Relaxed structures from a DFT study of an O vacancy near the interface of Al2O3 on Si(001)

They can include metastable forms and reference structures, such as a clean host or a free molecule. Learned potentials proposed many of the starting structures, and made any amorphous part.

A periodic cell (Al108H8O185Si208), relaxed in HSE06:
509
Lattice="10.8885 10.8885 0 -10.8885 10.8885 0 0.0498 0.3116 31.9149" pbc="T T T"
O 1.425 4.231 0.085
O -6.866 7.091 0.127
O 4.021 7.097 0.136
O 1.415 15.117 0.081
Si 0.216 5.285 0.549
Si -5.796 5.919 0.542
Si 5.102 5.934 0.548
Si -4.883 10.42 0.518
Si 5.998 10.423 0.509
Si 0.214 16.182 0.537
Si -2.527 2.576 0.554
Si -2.513 13.478 0.564
Si -0.199 0.455 0.691
Si 2.544 3.184 0.721
Si -7.865 8.245 0.726
Si 3.026 8.249 0.745
Si -3.155 8.767 0.671
Si 7.73 8.772 0.666
Si -0.198 11.347 0.69
Si 2.538 14.074 0.718
Si -4.099 6.975 1.849
Si 1.366 6.956 1.819
Si -4.015 12.228 1.845
Si 6.865 12.224 1.845
Si 1.367 17.846 1.815
Si -1.343 4.165 1.892
Si 6.794 6.986 1.858
Si -1.398 9.713 1.898
Si 9.488 9.711 1.896
Si -1.336 15.065 1.896
Si 1.418 1.552 1.984
Si 4.101 4.344 1.983
Si -6.591 9.671 2.005
Si 4.305 9.673 2.014
Si 1.418 12.441 1.985
Si 4.092 15.23 1.986
Si -2.697 5.598 3.174
Si 0.031 8.324 3.183
Si -8.05 11.044 3.245
Si 2.84 11.046 3.245
Si -5.372 13.733 3.154
Si 5.512 13.731 3.152
Si -2.695 16.492 3.18
Si 0.03 19.212 3.181
Si -0.006 2.862 3.338
Si 2.703 5.661 3.316
Si -0.001 13.755 3.338
Si 2.7 16.551 3.317
Si -5.356 8.27 3.381
Si 5.539 8.276 3.391
Si -2.684 11.036 3.361
Si 8.203 11.035 3.358
Si -4.041 4.221 4.546
Si -4.038 15.112 4.55
Si 1.377 4.254 4.646
Si -1.337 6.967 4.561
Si -9.473 9.678 4.558
Si 1.418 9.679 4.556
Si -6.734 12.435 4.598
Si 4.155 12.436 4.598
Si -1.334 17.858 4.567
Si -1.331 1.507 4.695
Si -6.79 6.962 4.679
Si 4.099 6.964 4.678
Si -4.012 9.648 4.707
Si 6.882 9.652 4.712
Si -1.327 12.399 4.695
Si 1.379 15.144 4.651
Si 0.071 0.133 5.968
Si -2.703 2.902 5.983
Si 2.77 2.885 5.966
Si -5.398 5.566 5.952
Si 0.019 5.626 5.971
Si 5.491 5.571 5.953
Si -8.142 8.345 5.986
Si -2.643 8.292 6.013
Si 2.749 8.348 5.986
Si 8.248 8.296 6.018
Si 0.076 11.022 5.967
Si -5.399 11.058 5.988
Si 5.492 11.063 5.985
Si -2.698 13.793 5.986
Si 2.774 13.773 5.967
Si 0.021 16.515 5.975
Si 1.414 1.51 7.327
Si 4.131 4.238 7.321
Si -1.331 4.256 7.33
Si -4.039 6.929 7.329
Si 6.848 6.936 7.331
Si 1.398 6.977 7.336
Si -6.774 9.696 7.338
Si -1.276 9.675 7.336
Si 4.121 9.702 7.333
Si 9.609 9.679 7.344
Si -4.039 12.419 7.35
Si 1.421 12.397 7.327
Si -1.326 15.148 7.338
Si 4.135 15.122 7.325
Si 1.398 17.865 7.341
Si 6.846 12.421 7.354
Si 0.033 2.876 8.676
Si -2.675 5.598 8.706
Si 2.78 5.607 8.676
Si -5.398 8.318 8.675
Si 0.062 8.336 8.71
Si 5.489 8.329 8.678
Si -8.13 11.042 8.702
Si -2.645 11.046 8.679
Si 2.772 11.044 8.702
Si 8.237 11.051 8.686
Si -5.409 13.785 8.691
Si 0.043 13.764 8.677
Si 5.48 13.783 8.704
Si -2.674 16.497 8.707
Si 2.783 16.489 8.676
Si 0.06 19.226 8.712
Si 1.402 4.244 10.015
Si -1.313 6.983 10.039
Si 4.139 6.966 10.05
Si -4.011 9.677 10.02
Si 6.872 9.686 10.033
Si -6.763 12.411 10.023
Si 4.124 12.413 10.042
Si -4.035 15.135 10.049
Si 1.411 15.13 10.022
Si -1.317 17.884 10.047
Si -1.314 1.522 10.077
Si -4.031 4.24 10.06
Si -6.743 6.95 10.051
Si -9.485 9.689 10.083
Si 1.419 9.688 10.073
Si -1.304 12.406 10.068
Si -5.356 11.078 11.341
Si -2.698 2.878 11.438
Si 2.743 2.861 11.363
Si -5.341 5.625 11.429
Si 0.056 5.625 11.368
Si 5.544 5.642 11.412
Si -8.114 8.304 11.4
Si -2.666 8.323 11.414
Si 2.77 8.309 11.42
Si 8.221 8.343 11.431
Si 0.063 11.043 11.443
Si 5.532 11.083 11.368
Si -2.7 13.763 11.411
Si 2.746 13.753 11.391
Si 0.054 16.514 11.358
Si 0.036 0.157 11.458
Si -6.69 9.692 12.643
Si -6.73 15.101 12.638
Si -1.33 4.304 12.71
Si 4.187 9.706 12.671
Si 4.171 15.087 12.683
Si -1.343 15.191 12.685
Si 1.412 1.528 12.79
Si 1.39 6.947 12.786
Si -3.973 6.978 12.838
Si -1.317 9.674 12.784
Si 9.536 9.703 12.838
Si -4.045 12.394 12.796
Si 1.397 12.428 12.815
Si 6.842 12.399 12.834
Si 1.392 17.838 12.762
Si -3.979 17.875 12.834
Si 2.838 5.528 13.999
Si -8.021 10.995 14.021
Si 2.833 16.431 13.994
Si -0.022 2.951 14.055
Si -5.343 8.441 14.081
Si 5.538 8.44 14.094
Si 2.86 11.015 14.059
Si -5.453 13.794 14.093
Si -0.074 13.845 14.069
Si 0.01 19.184 14.148
Si -2.594 5.595 14.222
Si -0.01 8.284 14.171
Si -2.672 11.028 14.163
Si 5.46 13.786 14.165
Si -2.597 16.484 14.2
Si 8.178 11.067 14.264
Si -6.72 6.988 15.246
Si 4.159 6.987 15.252
Si -9.417 9.672 15.347
Si 1.441 15.102 15.338
Si 1.476 4.185 15.363
Si 1.433 9.699 15.357
Si -1.351 1.665 15.525
Si -4.036 4.231 15.524
Si -6.746 12.362 15.466
Si 4.1 12.399 15.549
Si -1.453 12.539 15.504
Si -4.072 15.127 15.469
Si -4.022 9.723 15.606
Si -1.285 6.947 15.713
Si 6.789 9.717 15.685
Si -1.269 17.846 15.655
Si -10.382 11.488 16.412
Si 0.441 11.527 16.392
Si -8.669 13.155 16.542
Si -5.195 5.927 16.642
Si 5.714 5.938 16.636
Si 2.675 8.157 16.596
Si 2.14 13.205 16.551
Si 2.698 19.024 16.621
Si 0.551 5.799 16.77
Si -4.971 11.553 16.802
Si -3.316 13.364 16.845
Si 0.533 16.706 16.751
Si -2.934 8.136 17.039
Si 7.993 13.655 17.023
Si -2.887 19.022 16.984
O 1.583 7.034 17.13
Si 5.627 11.365 17.053
O 1.586 17.91 17.171
O -4.091 6.977 17.31
O -4.018 17.841 17.259
O 7.004 12.306 17.478
H 4.903 16.235 17.741
H 4.979 5.381 17.793
O -7.285 8.725 17.797
O 3.592 8.728 17.783
H -10.651 11.171 17.843
H 0.164 11.243 17.832
O 0.524 5.044 18.232
O -8.615 13.242 18.204
O 2.13 13.288 18.217
O 0.434 15.935 18.199
O -2.443 8.782 18.429
O 8.556 8.769 18.356
O -2.569 3.384 18.454
O -5.16 11.413 18.457
O -3.312 13.598 18.509
O 5.227 11.31 18.682
Al 1.176 3.611 19.253
O 1.483 10.051 19.306
Al -9.089 11.774 19.343
Al 1.606 11.762 19.278
Al 1.061 14.536 19.272
Al 3.713 8.273 19.435
O -9.243 10.061 19.403
Al 7.073 11.818 19.367
Al -3.708 11.94 19.413
Al -7.222 8.518 19.503
O -2.018 11.438 19.52
O 2.607 4.648 19.617
O 5.391 7.559 19.634
O 8.83 11.517 19.577
O 2.481 15.6 19.641
O 0.465 2.032 19.703
Al 1.174 16.979 19.723
Al 1.192 6.033 19.78
O -5.544 7.705 19.812
O 0.36 12.959 19.761
O 5.419 15.69 19.81
O -3.012 16.391 19.778
O -2.965 5.657 19.871
Al 8.671 9.653 19.888
O -5.384 15.452 19.897
O 2.248 7.478 19.992
Al -2.251 9.645 19.971
Al -4.635 17.012 20.041
O 2.247 18.433 20.033
Al -3.215 3.814 20.13
Al -4.623 6.246 20.107
O -0.184 7.186 20.115
O -0.215 18.097 20.052
O 6.935 10.188 20.245
Al -3.648 14.571 20.185
Al 4.465 11.138 20.338
O 6.618 13.218 20.279
Al 0.852 8.78 20.361
O 2.933 11.99 20.444
Al 0.868 19.685 20.385
O -6.49 9.76 20.549
O -3.925 10.346 20.51
Al -6.065 11.479 20.516
O -7.761 12.115 20.478
O -4.722 12.919 20.508
Al -0.986 1.609 20.596
O 0.391 4.632 20.607
O 4.31 9.444 20.61
Al -1.065 12.444 20.632
Al 3.929 15.389 20.576
O 0.225 15.592 20.56
Al -1.811 17.479 20.579
Al 3.946 4.363 20.671
Al -1.767 6.661 20.729
O -0.714 9.632 20.838
O -0.716 20.504 20.798
Al 6.027 8.764 20.894
Al -4.913 8.927 20.986
O -2.132 13.809 20.975
O -2.841 18.968 21.013
O -1.77 3.137 21.131
O -2.809 8.14 21.096
O 4.201 13.97 21.583
O 6.125 6.508 21.795
O -4.694 6.536 21.874
O 5.222 11.646 21.869
O -6.742 13.981 21.878
O -0.258 0.912 22.025
O 3.411 5.495 22.026
Al 2.923 12.814 22.017
Al 5.889 13.4 22.029
O 3.457 16.43 22.027
Al -0.434 4.415 22.135
O 1.387 9.169 22.107
O -0.343 11.816 22.123
O -4.021 14.881 22.084
O 6.977 14.922 22.053
O -1.851 16.6 22.144
O 1.365 20.083 22.148
O -1.764 5.68 22.231
Al -7.974 12.699 22.157
Al -0.404 15.558 22.164
O -5.796 11.633 22.313
O 1.645 14.063 22.331
Al -5.088 13.36 22.373
O 1.59 3.012 22.459
Al -0.254 20.925 22.523
Al -0.22 9.996 22.555
O 6.188 9.129 22.666
Al 4.672 6.443 22.773
Al -6.174 6.496 22.787
Al 8.194 8.418 22.833
O -4.656 9.154 22.782
Al -2.532 13.998 22.838
Al -2.672 8.424 22.908
Al 6.635 10.924 22.885
O 7.361 12.543 22.891
Al -2.54 3.093 22.958
Al 2.209 4.572 23
O -3.499 12.552 23.017
Al 2.232 15.589 22.983
O 0.748 5.534 23.078
Al -3.649 5.552 23.115
Al -4.168 10.922 23.052
Al -3.67 16.445 23.094
O 0.78 16.59 23.056
O 3.981 7.942 23.246
O -6.876 8.013 23.232
O -0.88 8.237 23.163
O 8.306 10.188 23.226
O 2.156 11.814 23.23
O -0.774 14.158 23.187
O -0.907 19.194 23.177
O -2.482 10.184 23.349
Al 0.538 12.875 23.328
O -0.802 3.136 23.424
Al 2.4 8.689 23.412
Al -8.428 8.823 23.432
O -8.724 11.653 23.352
Al 0.447 1.772 23.506
Al 0.014 6.922 23.944
O -3.247 18.035 23.928
O -3.202 7.126 23.987
O 5.249 13.593 23.963
O -5.388 16.448 24.023
O 5.492 16.449 24.035
Al 0.051 17.958 23.989
O -5.509 13.64 24.165
O -2.844 15.24 24.237
O -0.201 21.719 24.237
O -2.913 4.319 24.31
Al -5.875 9.177 24.334
Al 4.934 9.168 24.254
O 0.013 10.604 24.31
O 5.665 10.813 24.446
O 3.015 4.141 24.496
O 2.985 15.052 24.458
O 1.464 7.763 24.589
O 1.498 18.777 24.597
O 3.128 9.733 24.679
O -5.052 10.781 24.671
Al 4.758 15.074 24.723
O -7.631 9.74 24.791
Al 9.081 10.47 24.812
Al -6.123 15.118 24.803
Al -1.637 10.39 24.913
Al 1.952 11.265 24.973
Al -8.708 11.319 25.124
Al 4.968 12.273 25.066
O 0.954 13.003 25.146
Al -5.764 12.266 25.198
O 1.081 2.028 25.298
O -0.602 17.042 25.347
O -0.618 6.107 25.371
Al -2.009 5.03 25.605
Al 7.375 7.677 25.618
O 5.686 8.294 25.625
O 3.317 12.4 25.606
Al -2 15.957 25.569
Al -3.463 7.644 25.673
O -5.158 8.233 25.665
O 8.536 9.029 25.68
O -7.414 12.44 25.71
O -2.273 8.975 25.766
Al 2.291 13.983 25.805
Al 2.347 3.127 25.883
Al 1.976 8.42 26.205
O -2.275 11.426 26.238
O 8.482 11.465 26.165
Al 2.041 19.332 26.227
O -9.44 10.217 26.448
O -3.167 16.98 26.407
O -3.148 6.064 26.468
O 1.421 10.199 26.477
O 4.515 15.209 26.497
O 5.787 12.837 26.553
O -6.369 15.234 26.56
O 1.848 15.75 26.618
O 1.862 4.862 26.656
O -4.993 12.857 26.674
O -1.013 4.188 26.82
O 3.461 7.427 26.769
O -1.018 15.108 26.794
O 3.483 18.298 26.773
Al 0.276 5.719 26.939
Al 0.282 16.636 26.926
Al 3.412 5.702 27.117
Al 3.418 16.563 27.063
O 0.792 7.492 27.204
Al -3.487 12.207 27.221
Al 7.294 12.235 27.162
O 0.814 18.408 27.181
Al 8.209 9.751 27.336
Al -5.674 8.085 27.44
Al 5.186 8.106 27.415
Al -2.638 9.71 27.406
O 7.235 8.273 27.646
O -3.643 8.257 27.702
O -8.11 13.742 27.747
O 2.745 13.72 27.685
Al 4.717 13.74 27.698
Al -10.482 10.849 27.75
Al 0.414 10.827 27.796
Al -6.138 13.735 27.753
O -0.965 20.606 27.919
Al -1.245 2.947 27.995
O -0.942 9.695 28.026
Al -1.2 13.867 27.991
O 7.927 13.518 28.145
Al -3.273 17.463 28.139
Al -3.271 6.56 28.19
O 7.037 10.87 28.22
O -2.901 13.516 28.189
O -0.29 1.499 28.335
O -5.228 6.514 28.28
O 5.65 6.524 28.251
O -3.805 10.849 28.264
O -0.249 12.408 28.326
O -6.186 9.414 28.378
O 4.69 9.407 28.393
Al -0.233 8.099 28.526
O -1.451 17.769 28.5
Al -0.258 19.025 28.458
O -1.46 6.875 28.57
O 0.495 5.214 28.706
O 0.505 16.117 28.68
Al 1.904 4.189 28.811
O -6.454 12.223 28.844
O 4.427 12.23 28.804
Al 1.901 15.069 28.762
O 3.329 16.126 28.832
O 3.327 5.262 28.883
O -9.098 10.94 28.945
Al 2.7 12.417 28.947
O 1.802 10.928 28.969
Al -8.183 12.421 28.982
O 5.604 14.64 28.971
O -5.263 14.657 29.008
Al -5.421 10.729 29.148
Al 5.448 10.736 29.14
O -2.932 5.197 29.303
O -2.917 16.11 29.27
Al 5.019 5.396 29.439
Al 5.002 16.261 29.43
Al -3.569 14.519 29.542
Al 7.289 14.495 29.534
Al -1.087 5.384 29.637
Al -1.072 16.301 29.615
O -1.02 3.484 29.678
O -0.982 14.4 29.678
O 1.653 13.602 29.848
O 1.628 2.704 29.868
O 0.592 8.568 29.913
O 0.528 19.5 29.863
Al -0.041 2.071 30.175
Al -0.018 12.977 30.177
Al -9.505 9.943 30.385
Al 1.403 9.939 30.411
O -5.171 10.883 30.864
O 5.708 10.897 30.855
O -10.493 11.331 31.046
O 0.398 11.335 31.045
O 5.507 16.44 31.047
O -5.347 16.483 31.048
O -0.616 5.983 31.188
H -2.682 8.706 31.204
H 8.204 8.702 31.201
O 7.529 14.029 31.16
O -3.335 14.072 31.172
O -0.606 16.896 31.171
O -8.295 9.595 31.51
H -7.507 13.749 31.544
H 3.376 13.749 31.544
O 2.607 9.627 31.551
O -1.101 1.996 31.896
O -1.092 12.896 31.896
